Relaxed structures from a DFT study of these cases:
- (benzene)(1,3-cyclohexadiene)ruthenium adsorbed on amorphous Al2O3 with 7.2 OH per nm²
- the reaction O-H* + Ru(C6H6)(chd) → O-Ru(C6H6)(chd·H)* (Ru(C6H6)(chd) = (benzene)(1,3-cyclohexadiene)ruthenium) on amorphous Al2O3 with 7.2 OH per nm²
- the reaction O-H* + Ru(C6H6)(chd) → O-Ru(chd)(C6H6·H)* (Ru(C6H6)(chd) = (benzene)(1,3-cyclohexadiene)ruthenium) on amorphous Al2O3 with 7.2 OH per nm²
- the reaction Ru(C6H6)(chd) → Ru(C6H6)* + chd (with further changes of bonds; Ru(C6H6)(chd) = (benzene)(1,3-cyclohexadiene)ruthenium) on amorphous Al2O3 with 7.2 OH per nm²

They can include metastable forms and reference structures, such as a clean host or a free molecule. Learned potentials proposed many of the starting structures, and made any amorphous part.

A slab (Al36C12H28O61Ru), relaxed in r2SCAN+rVV10 with the first 52 atoms held:
138
Lattice="10.3634 0 0 -0.0736 10.699 0 0 0 32.5" pbc="T T F"
H 0.559 4.656 6
H 9.607 0.713 6.198
H 5.632 10.403 6.731
O 0.467 5.129 6.828
O 9.748 10.666 6.761
H 9.216 6.821 7.071
O 5.081 10.394 7.52
H 5.85 3.325 7.611
H 1.074 0.032 7.696
O 8.667 6.339 7.703
O 9.895 2.857 7.856
O 7.309 9.059 7.923
O 7.394 1.112 8.008
O 5.21 2.731 8.013
O 2.407 3.369 8.13
Al 9.449 4.684 8.081
Al 1.776 5.05 8.104
O 2.843 6.349 8.106
Al 8.641 10.293 8.097
O 1.708 0.529 8.281
Al 1.059 2.227 8.485
Al 5.694 1.061 8.626
O 7.882 4.029 8.639
O 9.609 8.793 8.656
Al 8.473 2.212 8.85
Al 5.698 9.097 8.78
Al 8.071 7.672 8.858
O 3.776 9.044 9.201
Al 3.864 3.176 9.336
O 0.419 4.942 9.326
O 9.387 0.712 9.424
Al 3.141 7.388 9.432
O 4.031 1.361 9.509
O 6.329 7.542 9.528
Al 2.936 10.63 9.5
O 5.972 10.427 9.972
Al 6.879 4.149 10.114
O 0.801 2.328 10.245
O 5.134 4.168 10.174
Al 10.305 8.272 10.16
O 1.593 7.613 10.329
O 9.011 7.104 10.36
O 7.605 2.534 10.503
O 2.728 4.054 10.619
Al 0.226 0.58 10.739
O 4.096 6.629 10.674
Al 0.954 4.024 10.782
O 1.936 10.629 10.955
O 7.274 5.504 11.122
Al 5.875 6.843 11.183
O 9.971 9.604 11.252
Al 4.009 4.947 11.604
Al 5.887 10.125 11.644
Al 8.894 5.933 11.702
O 10.05 4.54 11.951
Al 8.019 1.817 12.086
Al 1.984 7.266 12.083
O 9.745 1.328 12.21
O 6.367 8.449 12.194
O 4.385 10.529 12.506
O 6.891 0.558 12.573
O 2.474 5.648 12.566
O 5.234 5.967 12.621
O 4.526 3.56 12.748
O 0.257 7.412 12.658
Al 2.546 10.39 12.691
Al 10.087 9.116 12.898
O 2.723 8.533 13.068
O 7.652 3.132 13.179
O 2.302 1.42 13.322
O 8.601 5.912 13.514
O 0.868 10.219 13.539
Al 0.384 1.196 13.716
Al 3.496 2.584 13.8
Al 6.02 3.33 13.765
Al 9.648 4.338 13.806
Al 7.055 8.5 13.876
O 8.806 8.605 13.957
Al 5.328 0.225 14.055
O 0.298 2.905 14.347
Al 2.257 5.354 14.309
Al 5.121 6.139 14.324
O 5.073 1.913 14.481
O 0.534 5.493 14.523
Al 9.948 7.022 14.457
H 1.238 3.246 14.644
O 2.636 3.736 14.773
O 6.482 7.138 14.809
O 6.61 9.988 14.786
O 9.377 0.921 14.923
O 6.037 4.705 14.915
O 3.485 6.569 14.87
Al 2.832 8.335 14.945
O 3.867 9.995 14.916
Al 7.635 5.619 15.101
O 0.97 8.023 15.172
O 8.649 4.123 15.363
Al 8.028 10.651 15.664
Al 9.167 2.5 15.891
O 8.844 6.731 15.941
H 3.857 10.079 15.888
H 0.823 8.328 16.077
H 8.567 7.578 16.349
O 7.605 1.55 16.395
H 2.579 2.091 16.669
H 4.748 3.342 16.656
O 2.981 8.626 16.696
O 8.483 9.4 16.781
H 6.935 1.768 17.047
H 0.544 5.267 17.232
H 2.974 5.775 17.167
O 10.146 2.399 17.294
H 2.938 7.898 17.318
C 3.18 2.138 17.567
C 4.418 2.849 17.56
H 0.463 3.023 17.552
H 8.931 9.646 17.591
C 2.484 5.56 18.115
C 0.976 5.727 18.124
H 0.716 6.795 18.054
C 5.192 2.946 18.744
H 6.124 3.501 18.743
H 1.726 1.106 18.774
C 2.696 1.584 18.764
Ru 3.14 3.752 19.106
H 10.041 4.321 19.156
C 3.24 5.864 19.296
H 4.201 6.368 19.293
C 0.386 5.116 19.402
C 3.444 1.735 19.965
C 4.698 2.393 19.952
H 10.184 5.868 19.969
C 1.492 4.548 20.271
C 2.689 5.306 20.487
H 3.043 1.361 20.898
H 5.26 2.505 20.871
H 1.149 3.947 21.111
H 3.208 5.365 21.437

A slab (Al36C12H28O61Ru), relaxed in r2SCAN+rVV10 with the first 52 atoms held:
138
Lattice="10.3634 0 0 -0.0736 10.699 0 0 0 32.5" pbc="T T F"
H 0.559 4.656 6
H 9.607 0.713 6.198
H 5.632 10.403 6.731
O 0.467 5.129 6.828
O 9.748 10.666 6.761
H 9.216 6.821 7.071
O 5.081 10.394 7.52
H 5.85 3.325 7.611
H 1.074 0.032 7.696
O 8.667 6.339 7.703
O 9.895 2.857 7.856
O 7.309 9.059 7.923
O 7.394 1.112 8.008
O 5.21 2.731 8.013
O 2.407 3.369 8.13
Al 9.449 4.684 8.081
Al 1.776 5.05 8.104
O 2.843 6.349 8.106
Al 8.641 10.293 8.097
O 1.708 0.529 8.281
Al 1.059 2.227 8.485
Al 5.694 1.061 8.626
O 7.882 4.029 8.639
O 9.609 8.793 8.656
Al 8.473 2.212 8.85
Al 5.698 9.097 8.78
Al 8.071 7.672 8.858
O 3.776 9.044 9.201
Al 3.864 3.176 9.336
O 0.419 4.942 9.326
O 9.387 0.712 9.424
Al 3.141 7.388 9.432
O 4.031 1.361 9.509
O 6.329 7.542 9.528
Al 2.936 10.63 9.5
O 5.972 10.427 9.972
Al 6.879 4.149 10.114
O 0.801 2.328 10.245
O 5.134 4.168 10.174
Al 10.305 8.272 10.16
O 1.593 7.613 10.329
O 9.011 7.104 10.36
O 7.605 2.534 10.503
O 2.728 4.054 10.619
Al 0.226 0.58 10.739
O 4.096 6.629 10.674
Al 0.954 4.024 10.782
O 1.936 10.629 10.955
O 7.274 5.504 11.122
Al 5.875 6.843 11.183
O 9.971 9.604 11.252
Al 4.009 4.947 11.604
Al 5.885 10.122 11.643
Al 8.895 5.933 11.702
O 10.054 4.544 11.953
Al 8.017 1.816 12.086
Al 1.983 7.265 12.085
O 9.745 1.33 12.208
O 6.372 8.447 12.191
O 4.386 10.527 12.509
O 6.886 0.557 12.573
O 2.476 5.648 12.57
O 5.232 5.97 12.623
O 0.256 7.41 12.655
Al 2.548 10.393 12.686
O 4.519 3.562 12.752
Al 10.094 9.115 12.898
O 2.72 8.534 13.072
O 7.639 3.129 13.173
O 2.312 1.418 13.33
O 8.607 5.918 13.512
O 0.872 10.225 13.534
Al 0.392 1.206 13.712
Al 3.496 2.588 13.815
Al 6.014 3.334 13.763
Al 9.666 4.348 13.81
Al 7.059 8.499 13.873
O 8.812 8.616 13.965
Al 5.347 0.227 14.05
O 0.31 2.914 14.333
Al 2.265 5.351 14.313
Al 5.116 6.143 14.328
O 5.074 1.912 14.484
O 0.545 5.506 14.534
Al 9.949 7.026 14.462
H 1.244 3.246 14.651
O 2.644 3.74 14.794
O 6.483 7.139 14.807
O 6.626 9.986 14.779
O 9.391 0.928 14.914
O 6.036 4.708 14.913
O 3.479 6.573 14.883
Al 2.826 8.338 14.949
O 3.914 9.964 14.932
Al 7.635 5.619 15.092
O 0.953 8.049 15.174
O 8.643 4.12 15.345
Al 8.062 10.629 15.647
Al 9.13 2.493 15.888
O 8.843 6.723 15.94
H 3.954 10.016 15.906
H 0.721 8.509 15.992
H 8.578 7.581 16.335
O 7.594 1.52 16.372
H 3.584 1.427 16.58
O 2.979 8.633 16.701
O 8.61 9.378 16.731
H 5.292 3.214 16.779
H 6.954 1.684 17.08
O 10.093 2.455 17.309
H 2.791 7.921 17.312
C 3.714 1.934 17.527
H 0.342 3.16 17.516
H 6.072 10.135 17.462
C 4.702 2.936 17.644
H 8.463 9.516 17.67
H 2.145 0.804 18.521
C 5.934 10.254 18.537
C 2.9 1.569 18.629
H 4.633 8.566 18.609
H 7.831 0.86 18.813
C 4.932 3.545 18.903
H 5.716 4.284 19.016
C 6.94 0.403 19.235
Ru 5.028 1.35 19.233
C 5.427 8.997 19.22
H 6.234 8.25 19.264
C 3.099 2.235 19.863
C 4.095 3.228 20.003
C 6.546 0.679 20.575
C 4.921 9.336 20.627
H 2.517 1.941 20.726
H 3.84 9.186 20.69
C 5.302 0.083 20.955
H 4.261 3.693 20.966
H 7.095 1.381 21.193
H 5.37 8.678 21.383
H 4.869 0.442 21.887

A slab (Al36C12H28O61Ru), relaxed in r2SCAN+rVV10 with the first 52 atoms held:
138
Lattice="10.3634 0 0 -0.0736 10.699 0 0 0 32.5" pbc="T T F"
H 0.559 4.656 6
H 9.607 0.713 6.198
H 5.632 10.403 6.731
O 0.467 5.129 6.828
O 9.748 10.666 6.761
H 9.216 6.821 7.071
O 5.081 10.394 7.52
H 5.85 3.325 7.611
H 1.074 0.032 7.696
O 8.667 6.339 7.703
O 9.895 2.857 7.856
O 7.309 9.059 7.923
O 7.394 1.112 8.008
O 5.21 2.731 8.013
O 2.407 3.369 8.13
Al 9.449 4.684 8.081
Al 1.776 5.05 8.104
O 2.843 6.349 8.106
Al 8.641 10.293 8.097
O 1.708 0.529 8.281
Al 1.059 2.227 8.485
Al 5.694 1.061 8.626
O 7.882 4.029 8.639
O 9.609 8.793 8.656
Al 8.473 2.212 8.85
Al 5.698 9.097 8.78
Al 8.071 7.672 8.858
O 3.776 9.044 9.201
Al 3.864 3.176 9.336
O 0.419 4.942 9.326
O 9.387 0.712 9.424
Al 3.141 7.388 9.432
O 4.031 1.361 9.509
O 6.329 7.542 9.528
Al 2.936 10.63 9.5
O 5.972 10.427 9.972
Al 6.879 4.149 10.114
O 0.801 2.328 10.245
O 5.134 4.168 10.174
Al 10.305 8.272 10.16
O 1.593 7.613 10.329
O 9.011 7.104 10.36
O 7.605 2.534 10.503
O 2.728 4.054 10.619
Al 0.226 0.58 10.739
O 4.096 6.629 10.674
Al 0.954 4.024 10.782
O 1.936 10.629 10.955
O 7.274 5.504 11.122
Al 5.875 6.843 11.183
O 9.971 9.604 11.252
Al 4.009 4.947 11.604
Al 5.885 10.122 11.643
Al 8.895 5.934 11.701
O 10.054 4.544 11.952
Al 8.017 1.816 12.086
Al 1.983 7.265 12.085
O 9.745 1.33 12.208
O 6.372 8.447 12.192
O 4.386 10.527 12.508
O 6.886 0.558 12.573
O 2.476 5.649 12.57
O 5.232 5.972 12.624
O 0.256 7.41 12.653
Al 2.548 10.393 12.686
O 4.519 3.562 12.752
Al 10.095 9.115 12.898
O 2.72 8.535 13.071
O 7.639 3.13 13.173
O 2.312 1.42 13.327
O 8.607 5.918 13.513
O 0.872 10.226 13.534
Al 0.393 1.206 13.711
Al 3.496 2.588 13.814
Al 6.015 3.334 13.763
Al 9.665 4.348 13.81
Al 7.059 8.499 13.874
Al 5.348 0.229 14.049
O 8.812 8.615 13.964
O 0.311 2.915 14.332
Al 2.265 5.352 14.313
Al 5.117 6.144 14.329
O 5.074 1.913 14.485
O 0.545 5.506 14.534
Al 9.948 7.025 14.461
H 1.246 3.247 14.649
O 2.643 3.74 14.792
O 6.483 7.139 14.809
O 6.626 9.988 14.779
O 9.394 0.927 14.915
O 6.036 4.709 14.912
O 3.478 6.575 14.883
Al 2.824 8.34 14.948
O 3.913 9.967 14.931
Al 7.635 5.619 15.094
O 0.95 8.05 15.171
O 8.645 4.12 15.346
Al 8.062 10.63 15.647
Al 9.135 2.494 15.888
O 8.846 6.722 15.941
H 3.945 10.029 15.903
H 0.712 8.521 15.981
H 8.581 7.582 16.335
O 7.599 1.521 16.374
H 3.543 1.466 16.611
O 2.973 8.638 16.698
O 8.61 9.377 16.73
H 5.304 3.208 16.768
H 6.961 1.687 17.084
O 10.101 2.454 17.307
H 2.749 7.937 17.31
H 6.07 10.168 17.45
H 0.346 3.161 17.519
C 3.705 1.978 17.551
C 4.721 2.953 17.644
H 8.466 9.514 17.669
C 5.923 10.272 18.524
H 2.122 0.9 18.58
H 4.596 8.606 18.556
C 2.902 1.643 18.669
H 7.832 0.853 18.836
C 4.988 3.569 18.893
H 5.792 4.29 18.983
C 6.933 0.399 19.243
Ru 5.034 1.371 19.239
H 6.186 8.252 19.218
C 5.391 9.012 19.182
C 3.142 2.312 19.896
C 4.164 3.282 20.01
C 6.529 0.659 20.584
H 3.797 9.195 20.643
C 4.88 9.334 20.589
H 2.567 2.038 20.772
C 5.276 0.071 20.944
H 4.358 3.752 20.965
H 7.08 1.345 21.218
H 5.316 8.656 21.336
H 4.839 0.421 21.877

A slab (Al36C12H28O61Ru), relaxed in r2SCAN+rVV10 with the first 52 atoms held:
138
Lattice="10.3634 0 0 -0.0736 10.699 0 0 0 32.5" pbc="T T F"
H 0.559 4.656 6
H 9.607 0.713 6.198
H 5.632 10.403 6.731
O 0.467 5.129 6.828
O 9.748 10.666 6.761
H 9.216 6.821 7.071
O 5.081 10.394 7.52
H 5.85 3.325 7.611
H 1.074 0.032 7.696
O 8.667 6.339 7.703
O 9.895 2.857 7.856
O 7.309 9.059 7.923
O 7.394 1.112 8.008
O 5.21 2.731 8.013
O 2.407 3.369 8.13
Al 9.449 4.684 8.081
Al 1.776 5.05 8.104
O 2.843 6.349 8.106
Al 8.641 10.293 8.097
O 1.708 0.529 8.281
Al 1.059 2.227 8.485
Al 5.694 1.061 8.626
O 7.882 4.029 8.639
O 9.609 8.793 8.656
Al 8.473 2.212 8.85
Al 5.698 9.097 8.78
Al 8.071 7.672 8.858
O 3.776 9.044 9.201
Al 3.864 3.176 9.336
O 0.419 4.942 9.326
O 9.387 0.712 9.424
Al 3.141 7.388 9.432
O 4.031 1.361 9.509
O 6.329 7.542 9.528
Al 2.936 10.63 9.5
O 5.972 10.427 9.972
Al 6.879 4.149 10.114
O 0.801 2.328 10.245
O 5.134 4.168 10.174
Al 10.305 8.272 10.16
O 1.593 7.613 10.329
O 9.011 7.104 10.36
O 7.605 2.534 10.503
O 2.728 4.054 10.619
Al 0.226 0.58 10.739
O 4.096 6.629 10.674
Al 0.954 4.024 10.782
O 1.936 10.629 10.955
O 7.274 5.504 11.122
Al 5.875 6.843 11.183
O 9.971 9.604 11.252
Al 4.009 4.947 11.604
Al 5.887 10.123 11.643
Al 8.894 5.933 11.704
O 10.052 4.539 11.954
Al 8.017 1.817 12.086
Al 1.982 7.265 12.082
O 9.745 1.331 12.208
O 6.367 8.447 12.194
O 4.385 10.53 12.501
O 6.89 0.557 12.573
O 2.474 5.649 12.567
O 5.233 5.969 12.623
O 4.525 3.562 12.746
O 0.256 7.409 12.657
Al 2.547 10.392 12.69
Al 10.088 9.114 12.898
O 2.721 8.533 13.064
O 7.647 3.133 13.176
O 2.302 1.422 13.321
O 8.604 5.911 13.516
O 0.867 10.221 13.538
Al 0.382 1.198 13.714
Al 3.496 2.585 13.797
Al 6.018 3.333 13.765
Al 9.653 4.338 13.81
Al 7.055 8.499 13.876
Al 5.332 0.228 14.049
O 8.806 8.604 13.958
Al 2.261 5.355 14.31
Al 5.121 6.139 14.327
O 0.302 2.903 14.356
O 5.072 1.914 14.477
O 0.538 5.493 14.531
Al 9.947 7.021 14.459
H 1.244 3.245 14.649
O 2.638 3.737 14.774
O 6.485 7.136 14.811
O 6.609 9.986 14.784
O 9.369 0.923 14.913
O 6.035 4.704 14.918
O 3.484 6.572 14.876
Al 2.829 8.338 14.938
O 3.87 9.997 14.908
Al 7.636 5.616 15.103
O 0.965 8.026 15.167
O 8.646 4.119 15.358
Al 8.028 10.649 15.66
Al 9.161 2.497 15.892
O 8.85 6.724 15.946
H 3.86 10.08 15.879
H 0.814 8.353 16.064
O 7.598 1.547 16.392
H 8.57 7.571 16.353
H 2.706 1.842 16.547
H 4.793 3.207 16.7
O 2.964 8.645 16.686
O 8.489 9.4 16.776
H 6.951 1.749 17.071
H 1.242 5.173 17.218
O 10.1 2.397 17.32
H 2.916 7.911 17.299
C 3.199 1.972 17.503
H 0.527 2.9 17.527
H 3.656 5.92 17.47
C 4.39 2.736 17.587
H 8.911 9.648 17.6
C 1.743 5.242 18.181
C 3.081 5.726 18.374
H 1.671 0.912 18.611
C 2.61 1.445 18.676
C 5.031 2.928 18.849
H 5.924 3.537 18.919
Ru 2.94 3.656 18.957
H 0.176 4.242 19.353
C 1.143 4.734 19.371
H 3.072 7.651 19.372
C 3.41 6.62 19.556
H 4.496 6.678 19.664
C 3.217 1.686 19.93
C 4.444 2.405 20.016
C 1.988 4.802 20.523
H 2.736 1.34 20.835
C 2.766 6.065 20.833
H 4.891 2.599 20.982
H 2.101 6.81 21.292
H 1.649 4.25 21.397
H 3.531 5.838 21.579

A slab (Al36C12H28O61Ru), relaxed in r2SCAN+rVV10 with the first 52 atoms held:
138
Lattice="10.3634 0 0 -0.0736 10.699 0 0 0 32.5" pbc="T T F"
H 0.559 4.656 6
H 9.607 0.713 6.198
H 5.632 10.403 6.731
O 0.467 5.129 6.828
O 9.748 10.666 6.761
H 9.216 6.821 7.071
O 5.081 10.394 7.52
H 5.85 3.325 7.611
H 1.074 0.032 7.696
O 8.667 6.339 7.703
O 9.895 2.857 7.856
O 7.309 9.059 7.923
O 7.394 1.112 8.008
O 5.21 2.731 8.013
O 2.407 3.369 8.13
Al 9.449 4.684 8.081
Al 1.776 5.05 8.104
O 2.843 6.349 8.106
Al 8.641 10.293 8.097
O 1.708 0.529 8.281
Al 1.059 2.227 8.485
Al 5.694 1.061 8.626
O 7.882 4.029 8.639
O 9.609 8.793 8.656
Al 8.473 2.212 8.85
Al 5.698 9.097 8.78
Al 8.071 7.672 8.858
O 3.776 9.044 9.201
Al 3.864 3.176 9.336
O 0.419 4.942 9.326
O 9.387 0.712 9.424
Al 3.141 7.388 9.432
O 4.031 1.361 9.509
O 6.329 7.542 9.528
Al 2.936 10.63 9.5
O 5.972 10.427 9.972
Al 6.879 4.149 10.114
O 0.801 2.328 10.245
O 5.134 4.168 10.174
Al 10.305 8.272 10.16
O 1.593 7.613 10.329
O 9.011 7.104 10.36
O 7.605 2.534 10.503
O 2.728 4.054 10.619
Al 0.226 0.58 10.739
O 4.096 6.629 10.674
Al 0.954 4.024 10.782
O 1.936 10.629 10.955
O 7.274 5.504 11.122
Al 5.875 6.843 11.183
O 9.971 9.604 11.252
Al 4.009 4.947 11.604
Al 5.89 10.123 11.644
Al 8.893 5.931 11.702
O 10.056 4.542 11.959
Al 8.016 1.816 12.086
Al 1.984 7.272 12.085
O 9.747 1.337 12.206
O 6.368 8.443 12.187
O 4.386 10.521 12.505
O 6.903 0.546 12.57
O 2.47 5.651 12.56
O 5.233 5.97 12.62
O 0.261 7.42 12.667
Al 2.545 10.392 12.697
O 4.512 3.571 12.761
Al 10.084 9.123 12.899
O 2.726 8.531 13.077
O 7.633 3.126 13.177
O 2.295 1.429 13.316
O 8.609 5.922 13.514
O 0.866 10.225 13.54
Al 0.382 1.204 13.712
Al 3.487 2.587 13.812
Al 6.009 3.327 13.775
Al 9.664 4.349 13.815
Al 7.052 8.494 13.866
O 8.803 8.614 13.963
Al 5.31 0.219 14.06
Al 2.26 5.352 14.297
Al 5.122 6.134 14.322
O 0.298 2.905 14.373
O 5.061 1.907 14.47
O 0.542 5.505 14.538
Al 9.949 7.033 14.462
H 1.245 3.247 14.667
O 2.624 3.738 14.786
O 6.483 7.134 14.806
O 6.586 9.97 14.777
O 9.361 0.92 14.898
O 6.033 4.706 14.919
O 3.483 6.561 14.873
O 3.822 10.02 14.917
Al 2.835 8.333 14.955
Al 7.632 5.621 15.095
O 0.968 8.037 15.188
O 8.643 4.13 15.345
Al 8.011 10.649 15.636
Al 9.112 2.493 15.869
O 8.847 6.731 15.946
H 3.784 10.167 15.88
H 0.794 8.393 16.068
O 7.537 1.553 16.312
H 8.562 7.577 16.35
H 2.331 1.636 16.533
O 3.024 8.595 16.704
O 8.471 9.42 16.776
H 4.665 2.545 16.851
H 6.949 1.714 17.053
H 3.579 5.461 17.104
H 1.103 5.062 17.165
H 2.911 7.874 17.324
O 9.935 2.402 17.364
C 2.861 1.567 17.479
H 0.435 2.766 17.572
H 8.906 9.69 17.587
C 4.202 2.029 17.689
H 5.515 0.334 17.997
C 3.094 5.215 18.039
C 1.699 4.972 18.069
C 5.145 1.212 18.553
H 1.15 0.884 18.668
C 2.203 1.143 18.67
H 6.021 1.822 18.811
Ru 2.813 3.184 18.864
C 3.868 5.112 19.23
H 4.934 5.296 19.197
H 0.025 4.337 19.292
C 1.082 4.57 19.279
C 4.438 0.759 19.837
C 3.007 1.256 19.845
H 4.378 10.363 19.919
C 1.865 4.407 20.444
C 3.258 4.707 20.43
H 4.959 1.144 20.716
H 2.489 1.13 20.794
H 3.85 4.576 21.325
H 1.406 4.041 21.353

A slab (Al36H14O61), relaxed in r2SCAN+rVV10 with the first 52 atoms held:
111
Lattice="10.3634 0 0 -0.0736 10.699 0 0 0 32.5" pbc="T T F"
H 0.559 4.656 6
H 9.607 0.713 6.198
H 5.632 10.403 6.731
O 0.467 5.129 6.828
O 9.748 10.666 6.761
H 9.216 6.821 7.071
O 5.081 10.394 7.52
H 5.85 3.325 7.611
H 1.074 0.032 7.696
O 8.667 6.339 7.703
O 9.895 2.857 7.856
O 7.309 9.059 7.923
O 7.394 1.112 8.008
O 5.21 2.731 8.013
O 2.407 3.369 8.13
Al 9.449 4.684 8.081
Al 1.776 5.05 8.104
O 2.843 6.349 8.106
Al 8.641 10.293 8.097
O 1.708 0.529 8.281
Al 1.059 2.227 8.485
Al 5.694 1.061 8.626
O 7.882 4.029 8.639
O 9.609 8.793 8.656
Al 8.473 2.212 8.85
Al 5.698 9.097 8.78
Al 8.071 7.672 8.858
O 3.776 9.044 9.201
Al 3.864 3.176 9.336
O 0.419 4.942 9.326
O 9.387 0.712 9.424
Al 3.141 7.388 9.432
O 4.031 1.361 9.509
O 6.329 7.542 9.528
Al 2.936 10.63 9.5
O 5.972 10.427 9.972
Al 6.879 4.149 10.114
O 0.801 2.328 10.245
O 5.134 4.168 10.174
Al 10.305 8.272 10.16
O 1.593 7.613 10.329
O 9.011 7.104 10.36
O 7.605 2.534 10.503
O 2.728 4.054 10.619
Al 0.226 0.58 10.739
O 4.096 6.629 10.674
Al 0.954 4.024 10.782
O 1.936 10.629 10.955
O 7.274 5.504 11.122
Al 5.875 6.843 11.183
O 9.971 9.604 11.252
Al 4.009 4.947 11.604
Al 5.877 10.121 11.641
Al 8.894 5.927 11.706
O 10.07 4.554 11.959
Al 8.004 1.816 12.093
Al 1.991 7.278 12.08
O 9.727 1.318 12.199
O 6.366 8.452 12.194
O 4.379 10.544 12.5
O 6.87 0.553 12.584
O 2.477 5.653 12.566
O 5.235 5.974 12.619
O 0.282 7.435 12.672
Al 2.544 10.401 12.687
O 4.49 3.603 12.81
Al 10.098 9.139 12.902
O 2.747 8.532 13.067
O 7.6 3.119 13.175
O 2.297 1.443 13.296
O 8.628 5.929 13.514
O 0.887 10.242 13.526
Al 0.369 1.228 13.715
Al 3.503 2.55 13.797
Al 6.01 3.341 13.812
Al 9.706 4.348 13.835
Al 7.071 8.514 13.871
Al 5.357 0.233 14.039
O 8.82 8.612 13.956
Al 2.26 5.395 14.297
Al 5.144 6.152 14.322
O 0.227 2.89 14.37
O 5.054 1.911 14.497
Al 9.956 7.051 14.459
O 0.561 5.526 14.555
H 1.608 3.336 14.82
O 2.575 3.713 14.801
O 6.5 7.15 14.803
O 6.615 9.987 14.792
O 9.4 0.847 14.923
O 6.037 4.725 14.933
O 3.5 6.551 14.883
Al 2.854 8.345 14.935
O 3.882 9.999 14.907
Al 7.655 5.631 15.1
O 0.994 8.053 15.178
O 8.649 4.155 15.353
Al 8.025 10.661 15.684
Al 9.236 2.508 15.783
O 8.86 6.759 15.945
H 3.904 10.067 15.878
H 0.852 8.352 16.085
O 7.602 1.598 16.304
H 8.566 7.602 16.348
O 3.04 8.595 16.691
O 8.422 9.419 16.832
H 7.075 1.836 17.066
O 10.109 2.422 17.268
H 3.085 7.847 17.283
H 0.209 3.186 17.606
H 8.954 9.657 17.592

A slab (Al36H14O61), relaxed in r2SCAN+rVV10 with the first 52 atoms held:
111
Lattice="10.3634 0 0 -0.0736 10.699 0 0 0 32.5" pbc="T T F"
H 0.559 4.656 6
H 9.607 0.713 6.198
H 5.632 10.403 6.731
O 0.467 5.129 6.828
O 9.748 10.666 6.761
H 9.216 6.821 7.071
O 5.081 10.394 7.52
H 5.85 3.325 7.611
H 1.074 0.032 7.696
O 8.667 6.339 7.703
O 9.895 2.857 7.856
O 7.309 9.059 7.923
O 7.394 1.112 8.008
O 5.21 2.731 8.013
O 2.407 3.369 8.13
Al 9.449 4.684 8.081
Al 1.776 5.05 8.104
O 2.843 6.349 8.106
Al 8.641 10.293 8.097
O 1.708 0.529 8.281
Al 1.059 2.227 8.485
Al 5.694 1.061 8.626
O 7.882 4.029 8.639
O 9.609 8.793 8.656
Al 8.473 2.212 8.85
Al 5.698 9.097 8.78
Al 8.071 7.672 8.858
O 3.776 9.044 9.201
Al 3.864 3.176 9.336
O 0.419 4.942 9.326
O 9.387 0.712 9.424
Al 3.141 7.388 9.432
O 4.031 1.361 9.509
O 6.329 7.542 9.528
Al 2.936 10.63 9.5
O 5.972 10.427 9.972
Al 6.879 4.149 10.114
O 0.801 2.328 10.245
O 5.134 4.168 10.174
Al 10.305 8.272 10.16
O 1.593 7.613 10.329
O 9.011 7.104 10.36
O 7.605 2.534 10.503
O 2.728 4.054 10.619
Al 0.226 0.58 10.739
O 4.096 6.629 10.674
Al 0.954 4.024 10.782
O 1.936 10.629 10.955
O 7.274 5.504 11.122
Al 5.875 6.843 11.183
O 9.971 9.604 11.252
Al 4.009 4.947 11.604
Al 8.887 5.938 11.702
Al 5.948 10.14 11.674
O 10.078 4.568 11.977
Al 8.071 1.773 12.059
Al 1.951 7.254 12.066
O 9.83 1.38 12.207
O 6.332 8.405 12.184
O 7.29 0.291 12.42
O 2.458 5.645 12.57
O 5.224 5.945 12.615
O 4.449 10.566 12.58
O 0.241 7.449 12.685
Al 2.566 10.377 12.703
O 4.49 3.547 12.795
Al 10.028 9.152 12.882
O 2.73 8.518 12.994
O 7.556 2.993 13.197
O 2.288 1.407 13.34
O 8.635 5.945 13.515
O 0.849 10.197 13.575
Al 0.411 1.214 13.715
Al 3.463 2.575 13.844
Al 5.974 3.259 13.817
Al 9.747 4.423 13.836
Al 7.024 8.54 13.84
O 8.789 8.652 14.005
Al 5.01 0.085 14.317
Al 2.288 5.358 14.31
Al 5.135 6.131 14.311
O 0.313 2.936 14.368
Al 9.956 7.092 14.496
O 4.989 1.852 14.554
O 0.586 5.59 14.591
H 1.262 3.257 14.703
O 2.616 3.744 14.817
O 6.486 7.149 14.78
Al 2.845 8.337 14.84
O 6.495 10.005 14.758
O 9.397 0.922 14.919
O 6.043 4.699 14.911
O 3.489 6.596 14.87
O 3.618 9.9 15.022
Al 7.636 5.635 15.064
O 8.671 4.162 15.307
O 1.001 8.141 15.262
H 0.7 9.063 15.316
Al 8.026 0.001 15.559
Al 9.147 2.523 15.817
O 8.833 6.754 15.95
O 7.542 1.621 16.247
H 8.524 7.596 16.341
O 8.367 9.491 16.746
H 6.84 1.885 16.84
O 3.111 8.31 16.903
H 3.326 9.251 17.003
O 10.059 2.467 17.276
H 2.306 8.129 17.399
H 8.84 9.778 17.528
H 0.179 3.237 17.568
